Relaxed surfaces of GdBaNi4Si4 (P4/mmm)

Miller indices refer to the conventional cell with roughly a = 4.0 Å, c = 10.4 Å. A slab's termination, or an adsorbate's site, needn't be the most stable one. Unless it was free, the lattice is the bulk crystal's, which may come from another functional.

A (001) slab (4 Ba, 4 Gd, 16 Ni and 16 Si atoms), relaxed in r2SCAN:
40
Lattice="5.656 0 0 0 5.656 0 0 0 37.145" pbc="T T F"
Ba 2.828 0 8.166
Si 0 0 9.805
Si 2.828 2.828 9.805
Ni 1.404 1.424 10.877
Ni 4.252 1.424 10.877
Ni 1.404 4.232 10.877
Ni 4.252 4.232 10.877
Si 2.828 0 11.972
Si 0 2.828 12.025
Gd 0 0 13.236
Gd 2.828 2.828 13.236
Si 2.828 0 14.444
Si 0 2.828 14.481
Ni 1.421 1.407 15.598
Ni 4.235 1.407 15.598
Ni 1.421 4.249 15.598
Ni 4.235 4.249 15.598
Si 0 0 16.652
Si 2.828 2.828 16.652
Ba 2.828 0 18.593
Ba 0 2.828 18.552
Si 0 0 20.493
Si 2.828 2.828 20.493
Ni 1.407 1.421 21.547
Ni 4.249 1.421 21.547
Ni 1.407 4.235 21.547
Ni 4.249 4.235 21.547
Si 2.828 0 22.664
Si 0 2.828 22.701
Gd 0 0 23.909
Gd 2.828 2.828 23.909
Si 2.828 0 25.12
Si 0 2.828 25.173
Ni 1.424 1.404 26.268
Ni 4.232 1.404 26.268
Ni 1.424 4.252 26.268
Ni 4.232 4.252 26.268
Si 0 0 27.34
Si 2.828 2.828 27.34
Ba 0 2.828 28.979

A (102) slab (8 Ba, 8 Gd, 32 Ni and 32 Si atoms), relaxed in r2SCAN:
80
Lattice="3.9994 0 0 0 26.6745 0 0 0 28.6013" pbc="T T F"
Gd 0 8.68 8.239
Ni 0 18.89 8.393
Ni 0 5.567 8.505
Si 2 19.812 8.731
Si 2 6.51 8.752
Si 0 16.785 9.016
Si 0 3.459 9.125
Ba 2 14.11 9.398
Ba 2 0.802 9.474
Ni 2 10.39 9.609
Ni 2 17.662 9.595
Ni 2 4.354 9.688
Si 0 11.333 9.718
Ni 2 23.862 9.832
Si 0 24.686 9.89
Si 2 21.689 10.262
Si 2 8.319 10.447
Ni 0 22.622 10.915
Ni 0 9.34 10.967
Gd 0 19.524 11.069
Gd 0 6.176 11.207
Ni 0 16.42 11.231
Ni 0 3.067 11.332
Si 2 17.311 11.892
Si 2 3.964 11.992
Si 0 14.366 12.132
Si 0 0.994 12.208
Ni 2 21.377 12.511
Ba 2 11.633 12.624
Ni 2 8.019 12.699
Ba 2 24.965 12.742
Ni 2 15.196 12.799
Ni 2 1.843 12.895
Si 0 22.163 13.121
Si 0 8.884 13.21
Si 2 19.264 13.425
Si 2 5.907 13.533
Ni 0 20.142 14.14
Ni 0 6.84 14.22
Gd 0 17.088 14.25
Gd 0 3.736 14.35
Ni 0 13.984 14.38
Ni 0 0.681 14.462
Si 2 14.916 15.067
Si 2 1.56 15.177
Si 0 11.94 15.389
Si 0 25.335 15.482
Ni 2 18.98 15.707
Ni 2 5.629 15.801
Ni 2 12.804 15.9
Ba 2 22.533 15.861
Ba 2 9.191 15.974
Ni 2 26.121 16.092
Si 0 19.829 16.394
Si 0 6.459 16.468
Si 2 16.859 16.609
Si 2 3.513 16.709
Ni 0 17.755 17.269
Ni 0 4.405 17.37
Gd 0 14.646 17.393
Gd 0 1.3 17.533
Ni 0 11.482 17.632
Ni 0 24.877 17.689
Si 2 12.503 18.152
Si 2 25.81 18.342
Si 0 22.812 18.713
Ni 2 23.637 18.771
Si 0 9.489 18.881
Ni 2 16.469 18.912
Ni 2 3.163 19.006
Ni 2 10.432 18.99
Ba 2 20.021 19.128
Ba 2 6.714 19.202
Si 0 17.363 19.476
Si 0 4.04 19.585
Si 2 14.312 19.848
Si 2 1.014 19.872
Ni 0 15.254 20.095
Ni 0 1.936 20.209
Gd 0 12.141 20.36

A (112) slab (10 Ba, 10 Gd, 40 Ni and 40 Si atoms), relaxed in r2SCAN:
100
Lattice="5.656 0 0 0 24.1572 0 0 0 27.5938" pbc="T T F"
Si 0 3.054 8.003
Si 0 15.132 8.003
Si 0 9.699 8.289
Si 0 21.778 8.289
Ba 2.828 4.88 8.462
Ba 2.828 16.958 8.462
Gd 2.828 10.812 8.803
Gd 2.828 22.891 8.803
Ni 1.262 1.505 8.915
Ni 4.394 1.505 8.915
Ni 1.262 13.584 8.915
Ni 4.394 13.584 8.915
Ni 1.289 8.076 9.136
Ni 4.367 8.076 9.136
Ni 1.289 20.154 9.136
Ni 4.367 20.154 9.136
Si 0 11.812 9.433
Si 0 23.89 9.433
Si 0 6.345 9.692
Si 0 18.423 9.692
Si 2.828 1.813 10.401
Si 2.828 13.892 10.401
Si 2.828 8.341 10.736
Si 2.828 20.419 10.736
Ni 1.472 0.113 11.184
Ni 4.184 0.113 11.184
Ni 1.472 12.192 11.184
Ni 4.184 12.192 11.184
Ba 0 3.402 11.385
Ni 1.432 6.648 11.427
Ni 4.224 6.648 11.427
Gd 0 9.452 11.361
Ba 0 15.481 11.385
Ni 1.432 18.727 11.427
Ni 4.224 18.727 11.427
Gd 0 21.531 11.361
Si 2.828 10.496 11.903
Si 2.828 22.574 11.903
Si 2.828 5.038 12.135
Si 2.828 17.116 12.135
Si 0 0.328 12.879
Si 0 12.407 12.879
Si 0 7.006 13.194
Si 0 19.084 13.194
Ni 1.431 10.86 13.689
Ni 4.225 10.86 13.689
Ni 1.431 22.939 13.689
Ni 4.225 22.939 13.689
Ba 2.828 2.067 13.797
Gd 2.828 8.106 13.797
Ba 2.828 14.145 13.797
Gd 2.828 20.184 13.797
Ni 1.431 5.351 13.905
Ni 4.225 5.351 13.905
Ni 1.431 17.43 13.905
Ni 4.225 17.43 13.905
Si 0 9.206 14.399
Si 0 21.285 14.399
Si 0 3.805 14.715
Si 0 15.883 14.715
Si 2.828 11.174 15.459
Si 2.828 23.252 15.459
Si 2.828 5.716 15.69
Si 2.828 17.794 15.69
Ba 0 0.731 16.209
Gd 0 6.759 16.233
Ni 1.432 9.564 16.167
Ni 4.224 9.564 16.167
Ba 0 12.809 16.209
Gd 0 18.838 16.233
Ni 1.432 21.642 16.167
Ni 4.224 21.642 16.167
Ni 1.472 4.02 16.409
Ni 4.184 4.02 16.409
Ni 1.472 16.098 16.409
Ni 4.184 16.098 16.409
Si 2.828 7.871 16.858
Si 2.828 19.949 16.858
Si 2.828 2.32 17.193
Si 2.828 14.398 17.193
Si 0 9.867 17.902
Si 0 21.946 17.902
Si 0 4.4 18.161
Si 0 16.478 18.161
Ni 1.289 8.136 18.457
Ni 4.367 8.136 18.457
Ni 1.289 20.214 18.457
Ni 4.367 20.214 18.457
Ni 1.262 2.628 18.679
Ni 4.394 2.628 18.679
Ni 1.262 14.706 18.679
Ni 4.394 14.706 18.679
Gd 2.828 5.4 18.791
Gd 2.828 17.478 18.791
Ba 2.828 11.332 19.132
Ba 2.828 23.411 19.132
Si 0 6.512 19.305
Si 0 18.591 19.305
Si 0 1.079 19.591
Si 0 13.158 19.591

A (100) slab (6 Ba, 6 Gd, 24 Ni and 24 Si atoms), relaxed in r2SCAN:
60
Lattice="3.9994 0 0 0 21.345 0 0 0 27.7982" pbc="T T F"
Si 0 3.072 7.763
Si 0 18.273 7.763
Gd 0 0 8.023
Ni 2 2.299 8.212
Ni 2 19.046 8.212
Ba 2 5.317 9.666
Ba 2 16.027 9.666
Si 2 9.419 9.815
Si 2 11.926 9.815
Ni 0 2.342 9.954
Ni 0 19.003 9.954
Si 2 1.199 10.113
Ni 0 8.449 10.115
Ni 0 12.896 10.115
Si 2 20.146 10.113
Ni 2 8.231 11.8
Gd 0 10.672 11.799
Ni 2 13.114 11.8
Si 0 3.468 11.908
Si 0 7.142 11.881
Si 0 14.203 11.881
Si 0 17.877 11.908
Ni 2 2.418 12.004
Ni 2 18.927 12.004
Gd 0 0 12.071
Si 2 9.399 13.797
Si 2 11.946 13.797
Ni 0 2.422 13.941
Ba 2 5.336 13.899
Ni 0 8.251 13.857
Ni 0 13.094 13.857
Ba 2 16.009 13.899
Ni 0 18.923 13.941
Si 2 1.274 14
Si 2 20.071 14
Gd 0 10.672 15.726
Ni 2 8.255 15.794
Ni 2 13.09 15.794
Si 0 3.531 15.917
Si 0 7.205 15.89
Si 0 14.14 15.89
Si 0 17.814 15.917
Gd 0 0 15.997
Ni 2 2.441 15.997
Ni 2 18.904 15.997
Ni 0 2.224 17.682
Si 2 9.474 17.685
Si 2 11.871 17.685
Ni 0 19.121 17.682
Ni 0 8.33 17.844
Ni 0 13.015 17.844
Si 2 1.254 17.982
Si 2 20.091 17.982
Ba 2 5.355 18.131
Ba 2 15.99 18.131
Ni 2 8.372 19.585
Ni 2 12.973 19.585
Gd 0 10.672 19.774
Si 0 7.601 20.035
Si 0 13.744 20.035

A (103) slab (8 Ba, 8 Gd, 32 Ni and 32 Si atoms), relaxed in r2SCAN:
80
Lattice="3.9994 0 0 0 32.116 0 0 0 25.5539" pbc="T T F"
Ni 2 1.453 8.348
Ni 2 17.511 8.348
Si 2 15.299 8.476
Si 2 31.357 8.476
Si 0 2.273 8.59
Si 0 18.331 8.59
Ni 0 9.977 8.694
Ni 0 26.035 8.694
Ba 2 5.103 8.759
Gd 0 13.089 8.831
Ba 2 21.161 8.759
Gd 0 29.147 8.831
Si 0 7.795 8.939
Si 0 23.853 8.939
Si 2 10.848 9.135
Si 2 26.906 9.135
Ni 0 0.055 9.221
Ni 0 16.113 9.221
Ni 2 8.568 9.648
Ni 2 24.626 9.648
Ni 2 14.613 10.629
Ni 2 30.671 10.629
Ni 0 6.99 11.025
Ni 0 23.048 11.025
Si 2 12.376 11.061
Si 2 28.434 11.061
Si 0 15.297 11.33
Si 0 31.355 11.33
Ba 2 2.025 11.442
Ba 2 18.083 11.442
Si 0 4.786 11.482
Gd 0 10.086 11.463
Si 0 20.844 11.482
Gd 0 26.144 11.463
Si 2 7.763 11.84
Si 2 23.821 11.84
Ni 0 13.109 11.922
Ni 0 29.167 11.922
Ni 2 5.503 12.292
Ni 2 21.561 12.292
Ni 2 11.671 13.262
Ni 2 27.729 13.262
Ni 0 4.065 13.631
Ni 0 20.123 13.631
Si 2 9.411 13.713
Si 2 25.469 13.713
Gd 0 7.088 14.091
Si 0 12.388 14.072
Ba 2 15.15 14.112
Gd 0 23.146 14.091
Si 0 28.446 14.072
Ba 2 31.208 14.112
Si 0 1.878 14.223
Si 0 17.936 14.223
Si 2 4.798 14.493
Ni 0 10.184 14.528
Si 2 20.856 14.493
Ni 0 26.242 14.528
Ni 2 2.561 14.925
Ni 2 18.619 14.925
Ni 2 8.607 15.906
Ni 2 24.665 15.906
Ni 0 1.061 16.333
Ni 0 17.119 16.333
Si 2 6.327 16.419
Si 2 22.385 16.419
Si 0 9.379 16.615
Si 0 25.437 16.615
Gd 0 4.086 16.723
Gd 0 20.144 16.723
Ba 2 12.071 16.794
Ba 2 28.129 16.794
Ni 0 7.198 16.86
Ni 0 23.256 16.86
Si 0 14.902 16.964
Si 0 30.96 16.964
Si 2 1.876 17.078
Si 2 17.934 17.078
Ni 2 15.721 17.206
Ni 2 31.779 17.206

A (102) slab (8 Ba, 8 Gd, 32 Ni and 32 Si atoms), relaxed in r2SCAN with the first 32 atoms held:
80
Lattice="3.9994 0 0 0 26.6745 0 0 0 28.4205" pbc="T T F"
Si 2 8.753 11.961
Si 2 22.09 11.961
Si 0 5.807 12.252
Si 0 19.144 12.252
Ni 2 12.832 12.52
Ni 2 26.17 12.52
Ba 2 3.071 12.7
Ba 2 16.408 12.7
Ni 2 6.646 12.881
Ni 2 19.984 12.881
Si 0 0.335 13.149
Si 0 13.672 13.149
Si 2 10.726 13.44
Si 2 24.063 13.44
Ni 0 11.633 14.12
Ni 0 24.97 14.12
Gd 0 8.54 14.301
Gd 0 21.877 14.301
Ni 0 5.447 14.481
Ni 0 18.784 14.481
Si 2 6.354 15.161
Si 2 19.691 15.161
Si 0 3.408 15.452
Si 0 16.746 15.452
Ni 2 10.434 15.72
Ni 2 23.771 15.72
Ba 2 0.672 15.901
Ba 2 14.009 15.901
Ni 2 4.248 16.082
Ni 2 17.585 16.082
Si 0 11.273 16.349
Si 0 24.611 16.349
Gd 0 0.12 8.151
Gd 0 13.457 8.151
Ni 0 10.316 8.426
Ni 0 23.654 8.426
Si 2 11.265 8.63
Si 2 24.603 8.63
Si 0 8.217 9.087
Si 0 21.554 9.087
Ba 2 5.549 9.49
Ba 2 18.887 9.49
Ni 2 1.84 9.58
Ni 2 9.118 9.63
Ni 2 15.177 9.58
Ni 2 22.455 9.63
Si 0 2.768 9.708
Si 0 16.105 9.708
Si 2 13.079 10.303
Si 2 26.416 10.303
Ni 0 0.748 10.916
Ni 0 14.085 10.916
Gd 0 10.945 11.113
Gd 0 24.283 11.113
Ni 0 7.854 11.303
Ni 0 21.192 11.303
Si 2 8.33 16.658
Si 2 21.667 16.658
Ni 0 9.235 17.297
Ni 0 22.572 17.297
Gd 0 6.115 17.503
Gd 0 19.452 17.503
Ni 0 3.022 17.682
Ni 0 16.359 17.682
Si 2 3.96 18.331
Si 2 17.297 18.331
Si 0 0.983 18.756
Ni 2 1.799 18.793
Si 0 14.32 18.756
Ni 2 15.136 18.793
Ni 2 7.982 18.955
Ni 2 21.319 18.955
Ba 2 11.521 19.112
Ba 2 24.858 19.112
Si 0 8.863 19.511
Si 0 22.201 19.511
Si 2 5.845 19.843
Si 2 19.182 19.843
Ni 0 6.773 20.174
Ni 0 20.11 20.174

A (203) slab (6 Ba, 6 Gd, 24 Ni and 24 Si atoms), relaxed in r2SCAN with the first 24 atoms held:
60
Lattice="3.9994 0 0 0 24.486 0 0 0 27.3493" pbc="T T F"
Ba 2 12.975 11.674
Si 2 5.289 11.942
Ni 2 9.407 11.962
Ni 0 21.65 11.962
Si 0 10.321 12.477
Gd 0 18.607 12.546
Si 0 2.406 12.615
Ni 2 3.321 13.13
Ni 0 15.564 13.13
Si 2 7.439 13.15
Ba 2 24.238 13.418
Ni 0 8.427 13.706
Si 2 16.552 13.685
Ni 2 20.67 13.706
Si 0 21.584 14.22
Gd 0 5.384 14.289
Si 0 13.67 14.359
Ni 0 2.341 14.873
Ni 2 14.584 14.873
Si 2 18.702 14.893
Ba 2 11.016 15.161
Si 2 3.329 15.428
Ni 2 7.447 15.449
Ni 0 19.69 15.449
Ni 0 6.314 8.223
Si 2 7.284 8.437
Si 0 4.337 9.166
Gd 0 20.71 9.291
Ni 2 5.289 9.613
Si 2 9.423 9.625
Ba 2 1.751 9.909
Ni 0 17.627 9.951
Si 2 18.594 10.052
Ni 0 10.115 10.321
Ni 2 22.593 10.5
Si 0 23.521 10.519
Gd 0 7.358 10.779
Si 0 15.65 10.914
Ni 2 16.607 11.323
Ni 0 4.304 11.409
Si 2 20.601 11.472
Si 0 8.356 16.004
Gd 0 16.597 16.047
Si 0 0.495 16.358
Ni 2 1.384 16.404
Si 2 5.47 16.542
Ni 0 13.524 16.632
Ba 2 22.214 16.936
Si 2 14.545 17.141
Ni 0 6.41 17.203
Ni 2 18.645 17.232
Gd 0 3.375 17.728
Si 0 19.588 17.676
Ni 2 12.454 17.891
Si 0 11.611 17.955
Si 2 16.634 18.386
Ni 0 17.6 18.6
Ni 2 5.501 18.727
Ba 2 8.826 18.708
Si 0 5.949 19.475

A (101) slab (6 Ba, 6 Gd, 24 Ni and 24 Si atoms), relaxed in r2SCAN with the first 24 atoms held:
60
Lattice="3.9994 0 0 0 22.7945 0 0 0 27.1918" pbc="T T F"
Si 0 5.392 11.645
Si 0 16.789 11.645
Ni 0 0.111 11.802
Ni 0 11.508 11.802
Ni 2 6.374 12.013
Ni 2 17.771 12.013
Ba 2 2.892 12.844
Gd 0 8.59 12.844
Ba 2 14.289 12.844
Gd 0 19.988 12.844
Ni 2 10.807 13.674
Ni 2 22.204 13.674
Ni 0 5.673 13.886
Ni 0 17.07 13.886
Si 0 0.392 14.042
Si 0 11.789 14.042
Si 2 6.734 14.284
Si 2 18.131 14.284
Si 2 9.043 15.149
Si 2 20.441 15.149
Si 0 3.988 15.39
Si 0 15.386 15.39
Ni 0 10.105 15.547
Ni 0 21.502 15.547
Si 0 7.207 7.824
Si 0 18.604 7.824
Ni 2 7.752 8.49
Ni 2 19.149 8.49
Ba 2 4.436 9.047
Ba 2 15.833 9.047
Gd 0 10.036 9.168
Gd 0 21.433 9.168
Si 0 1.706 10.032
Si 0 13.103 10.032
Ni 0 7.113 10.139
Ni 0 18.511 10.139
Ni 2 0.792 10.175
Ni 2 12.189 10.175
Si 2 8.149 10.636
Si 2 19.546 10.636
Si 2 10.405 11.467
Si 2 21.802 11.467
Ni 2 4.949 15.802
Ni 2 16.346 15.802
Gd 0 7.165 16.619
Gd 0 18.562 16.619
Ba 2 1.515 16.747
Ba 2 12.913 16.747
Ni 0 4.516 17.499
Ni 2 9.386 17.453
Ni 0 15.913 17.499
Ni 2 20.784 17.453
Si 0 10.393 17.758
Si 0 21.79 17.758
Si 2 5.296 18.099
Si 2 16.694 18.099
Si 2 7.595 18.924
Si 2 18.993 18.924
Ni 0 8.589 18.993
Ni 0 19.986 18.993

A (225) slab (10 Ba, 10 Gd, 40 Ni and 40 Si atoms, net moment 0.6 μB), relaxed in r2SCAN with the first 35 atoms held:
100
Lattice="5.656 0 0 2.828 25.6037 0 0 0 27.7713" pbc="T T F"
Ni 1.414 6.143 11.989
Ni 4.242 6.143 11.989
Gd 5.656 8.897 12.117
Ni 1.414 11.651 12.246
Ni 4.242 11.651 12.246
Si 2.828 4.488 12.589
Si 2.828 19.89 12.615
Ba 5.656 14.908 12.707
Si 2.828 9.925 12.798
Si 2.828 25.328 12.825
Ni 4.242 18.164 13.168
Ni 7.07 18.164 13.168
Gd 5.656 20.918 13.296
Ni 4.242 23.672 13.424
Ni 7.07 23.672 13.424
Si 5.656 6.307 13.794
Si 2.828 16.509 13.767
Ba 2.828 1.325 13.886
Si 5.656 11.745 14.004
Si 2.828 21.946 13.977
Ni 1.414 4.582 14.347
Ni 4.242 4.582 14.347
Gd 2.828 7.335 14.475
Ni 1.414 10.089 14.603
Ni 4.242 10.089 14.603
Si 5.656 2.926 14.946
Si 5.656 18.328 14.973
Ba 2.828 13.346 15.064
Si 5.656 8.363 15.156
Si 5.656 23.766 15.183
Ni 4.242 16.603 15.526
Ni 7.07 16.603 15.526
Gd 2.828 19.356 15.654
Ni 4.242 22.11 15.782
Ni 7.07 22.11 15.782
Si 2.828 23.152 7.938
Si 5.656 2.945 8.216
Ni 4.139 21.479 8.641
Ni 7.173 21.479 8.641
Gd 5.656 24.218 8.583
Ba 2.828 4.678 8.826
Ni 1.261 1.311 8.978
Ni 4.395 1.311 8.978
Si 5.656 9.417 9.082
Si 2.828 19.804 9.164
Si 5.656 14.774 9.274
Si 2.828 25.104 9.331
Gd 2.828 10.487 9.733
Ni 1.296 7.739 9.812
Ni 4.36 7.739 9.812
Ba 2.828 16.512 10.011
Ni 4.385 13.197 10.097
Ni 6.927 13.197 10.097
Si 5.656 5.971 10.218
Si 5.656 21.507 10.284
Si 5.656 11.398 10.436
Si 2.828 1.436 10.486
Ni 4.298 19.742 10.839
Ni 7.014 19.742 10.839
Gd 2.828 22.542 10.99
Ni 4.296 25.284 11.111
Ni 7.016 25.284 11.111
Si 2.828 7.872 11.444
Si 5.656 18.031 11.409
Ba 5.656 2.918 11.624
Si 2.828 13.354 11.628
Si 5.656 23.52 11.638
Si 2.828 4.768 16.141
Si 5.656 14.939 16.169
Ba 2.828 25.341 16.162
Si 5.656 20.382 16.328
Si 2.828 10.216 16.392
Ni 1.467 3.003 16.661
Ni 4.189 3.003 16.661
Gd 5.656 5.762 16.782
Ni 1.431 8.537 16.943
Ni 4.225 8.537 16.943
Si 2.828 1.246 17.286
Si 2.828 16.812 17.338
Si 2.828 6.8 17.504
Ba 5.656 11.803 17.502
Si 2.828 22.251 17.55
Ni 4.066 14.971 17.681
Ni 7.246 14.971 17.681
Gd 5.656 17.713 18.014
Ni 4.126 20.488 17.965
Ni 7.186 20.488 17.965
Si 5.656 3.199 18.442
Si 2.828 13.339 18.561
Si 5.656 8.657 18.716
Si 2.828 18.799 18.669
Ni 1.263 1.389 18.798
Ni 4.393 1.389 18.798
Ba 5.656 23.612 18.902
Ni 1.284 6.868 19.119
Ni 4.372 6.868 19.119
Gd 2.828 4.131 19.174
Si 2.828 25.365 19.562
Si 5.656 5.163 19.816
Ba 2.828 9.782 19.831

A (113) slab (10 Ba, 10 Gd, 40 Ni and 40 Si atoms), relaxed in r2SCAN:
100
Lattice="5.656 0 0 0 27.2676 0 0 0 28.4034" pbc="T T F"
Si 0 24.699 7.941
Ni 1.308 22.972 8.508
Ni 4.348 22.972 8.508
Si 0 2.79 8.684
Gd 2.828 25.714 8.679
Si 0 21.249 8.874
Ni 1.262 1.101 9.303
Ni 4.394 1.101 9.303
Ba 2.828 4.473 9.475
Si 0 26.531 9.492
Ba 0 17.987 9.59
Si 2.828 22.888 10.142
Si 0 9.198 10.288
Ni 1.501 21.051 10.51
Ni 4.155 21.051 10.51
Si 0 14.481 10.714
Si 2.828 1.113 10.82
Ni 1.298 7.447 10.781
Ni 4.358 7.447 10.781
Si 2.828 19.213 10.788
Gd 0 23.843 10.934
Si 0 5.651 10.983
Gd 2.828 10.207 11.024
Ni 1.474 26.565 11.277
Ni 4.182 26.565 11.277
Ni 1.244 12.838 11.572
Ni 4.412 12.838 11.572
Si 2.828 24.767 11.679
Si 0 11.001 11.847
Ba 2.828 15.979 11.829
Ba 0 2.446 12.08
Si 0 21.06 12.248
Si 2.828 7.404 12.411
Ni 1.415 19.274 12.582
Ni 4.241 19.274 12.582
Ni 1.434 5.605 12.741
Ni 4.222 5.605 12.741
Si 0 17.558 12.971
Si 0 26.407 12.97
Si 2.828 3.886 13.112
Si 2.828 12.75 13.101
Gd 2.828 22.021 13.068
Gd 0 8.337 13.252
Ni 1.433 24.749 13.497
Ni 4.223 24.749 13.497
Ni 1.423 11.053 13.663
Ni 4.233 11.053 13.663
Si 0 22.988 13.856
Si 2.828 9.28 14.002
Ba 2.828 0.658 14.201
Ba 0 14.292 14.201
Si 2.828 19.304 14.401
Si 0 5.596 14.548
Ni 1.423 17.531 14.74
Ni 4.233 17.531 14.74
Ni 1.433 3.835 14.907
Ni 4.223 3.835 14.907
Gd 0 20.247 15.151
Gd 2.828 6.564 15.336
Si 2.828 15.834 15.302
Si 2.828 24.699 15.292
Si 0 2.177 15.433
Si 0 11.026 15.432
Ni 1.434 22.979 15.663
Ni 4.222 22.979 15.663
Ni 1.415 9.31 15.821
Ni 4.241 9.31 15.821
Si 2.828 21.18 15.992
Si 0 7.524 16.156
Ba 0 26.138 16.325
Ba 2.828 12.605 16.574
Si 0 17.583 16.556
Si 2.828 3.817 16.725
Ni 1.244 15.745 16.83
Ni 4.412 15.745 16.83
Ni 1.474 2.02 17.126
Ni 4.182 2.02 17.126
Gd 2.828 18.378 17.379
Si 0 22.932 17.419
Gd 0 4.742 17.47
Si 2.828 0.204 17.583
Si 2.828 9.371 17.615
Ni 1.298 21.136 17.624
Ni 4.358 21.136 17.624
Si 0 14.102 17.688
Ni 1.501 7.533 17.894
Ni 4.155 7.533 17.894
Si 0 19.386 18.116
Si 2.828 5.696 18.262
Ba 0 10.598 18.813
Si 0 2.054 18.911
Ba 2.828 24.113 18.928
Ni 1.262 0.217 19.101
Ni 4.394 0.217 19.101
Si 0 7.335 19.53
Gd 2.828 2.87 19.725
Si 0 25.797 19.724
Ni 1.308 5.612 19.896
Ni 4.348 5.612 19.896
Si 0 3.885 20.462

A (201) slab (6 Ba, 6 Gd, 24 Ni and 24 Si atoms, net moment 0.1 μB), relaxed in r2SCAN with the first 25 atoms held:
60
Lattice="3.9994 0 0 0 21.7164 0 0 0 28.6579" pbc="T T F"
Ni 0 7.796 12.024
Ni 2 18.654 12.024
Si 2 8.91 12.233
Gd 0 20.98 12.46
Si 2 11.334 12.687
Ni 2 1.59 12.896
Ni 0 12.448 12.896
Si 0 2.621 13.089
Ba 2 15.367 13.443
Si 0 6.396 13.796
Ni 2 7.427 13.99
Ni 0 18.285 13.99
Si 2 19.4 14.198
Gd 0 9.753 14.426
Si 2 0.107 14.653
Ni 0 1.221 14.861
Ni 2 12.08 14.861
Si 0 13.111 15.055
Ba 2 4.14 15.408
Si 0 16.886 15.762
Ni 0 7.059 15.955
Ni 2 17.917 15.955
Si 2 8.173 16.164
Gd 0 20.243 16.391
Si 2 10.597 16.618
Si 0 18.696 7.744
Ni 2 19.379 8.306
Gd 0 21.691 8.526
Si 0 3.032 8.86
Ni 2 2.227 9.149
Ba 2 16.222 9.407
Si 0 7.548 9.69
Ni 0 19.048 10.032
Ni 2 8.172 10.208
Si 2 20.151 10.354
Gd 0 10.557 10.514
Si 2 0.795 10.797
Ni 0 1.952 10.905
Si 0 13.731 10.869
Ni 2 12.87 11.137
Ba 2 4.936 11.182
Si 0 17.633 11.807
Ni 2 0.908 16.837
Ni 0 11.699 16.807
Si 0 1.993 16.991
Ba 2 14.649 17.522
Si 0 5.541 17.645
Ni 0 17.805 17.731
Ni 2 6.6 17.892
Si 2 18.693 18.172
Gd 0 8.939 18.376
Ni 0 0.423 18.507
Si 2 21.137 18.617
Ni 2 11.27 18.845
Si 0 12.312 18.957
Ba 2 3.399 19.369
Ni 0 6.408 19.643
Si 2 7.294 20.109
Ni 0 10.719 20.472
Si 2 9.719 20.565

A (201) slab (6 Ba, 6 Gd, 24 Ni and 24 Si atoms), relaxed in r2SCAN with the first 22 atoms held:
60
Lattice="3.9994 0 0 0 21.7164 0 0 0 27.2393" pbc="T T F"
Si 0 2.621 11.477
Ba 2 15.367 11.831
Si 0 6.396 12.185
Ni 2 7.427 12.378
Ni 0 18.285 12.378
Si 2 19.4 12.587
Gd 0 9.753 12.814
Si 2 0.107 13.041
Ni 0 1.221 13.25
Ni 2 12.08 13.25
Si 0 13.111 13.443
Ba 2 4.14 13.796
Si 0 16.886 14.15
Ni 0 7.059 14.343
Ni 2 17.917 14.343
Si 2 8.173 14.552
Gd 0 20.243 14.779
Si 2 10.597 15.006
Ni 2 0.853 15.215
Ni 0 11.711 15.215
Si 0 1.884 15.408
Ba 2 14.63 15.762
Ba 2 16.233 7.982
Si 0 7.53 8.112
Si 2 20.084 8.575
Ni 2 8.182 8.676
Ni 0 19.09 8.705
Gd 0 10.548 8.947
Si 2 0.811 9.03
Si 0 13.75 9.221
Ni 0 1.705 9.494
Ni 2 12.859 9.539
Ba 2 4.939 9.692
Si 0 17.553 10.262
Ni 0 7.826 10.405
Ni 2 18.63 10.39
Si 2 8.949 10.719
Gd 0 20.961 10.815
Si 2 11.33 11.135
Ni 2 1.59 11.22
Ni 0 12.498 11.234
Si 0 5.548 16.037
Ni 2 6.607 16.291
Ni 0 17.557 16.318
Si 2 18.71 16.444
Gd 0 8.961 16.765
Si 2 21.069 16.881
Ni 0 0.474 17.194
Ni 2 11.308 17.222
Si 0 12.344 17.355
Ba 2 3.368 17.937
Ni 0 6.456 18.022
Ni 2 17.212 18.038
Si 0 16.407 18.314
Si 2 7.332 18.497
Gd 0 19.503 18.686
Ni 2 0.126 18.923
Si 2 9.751 18.941
Ni 0 10.753 18.859
Si 0 0.784 19.486
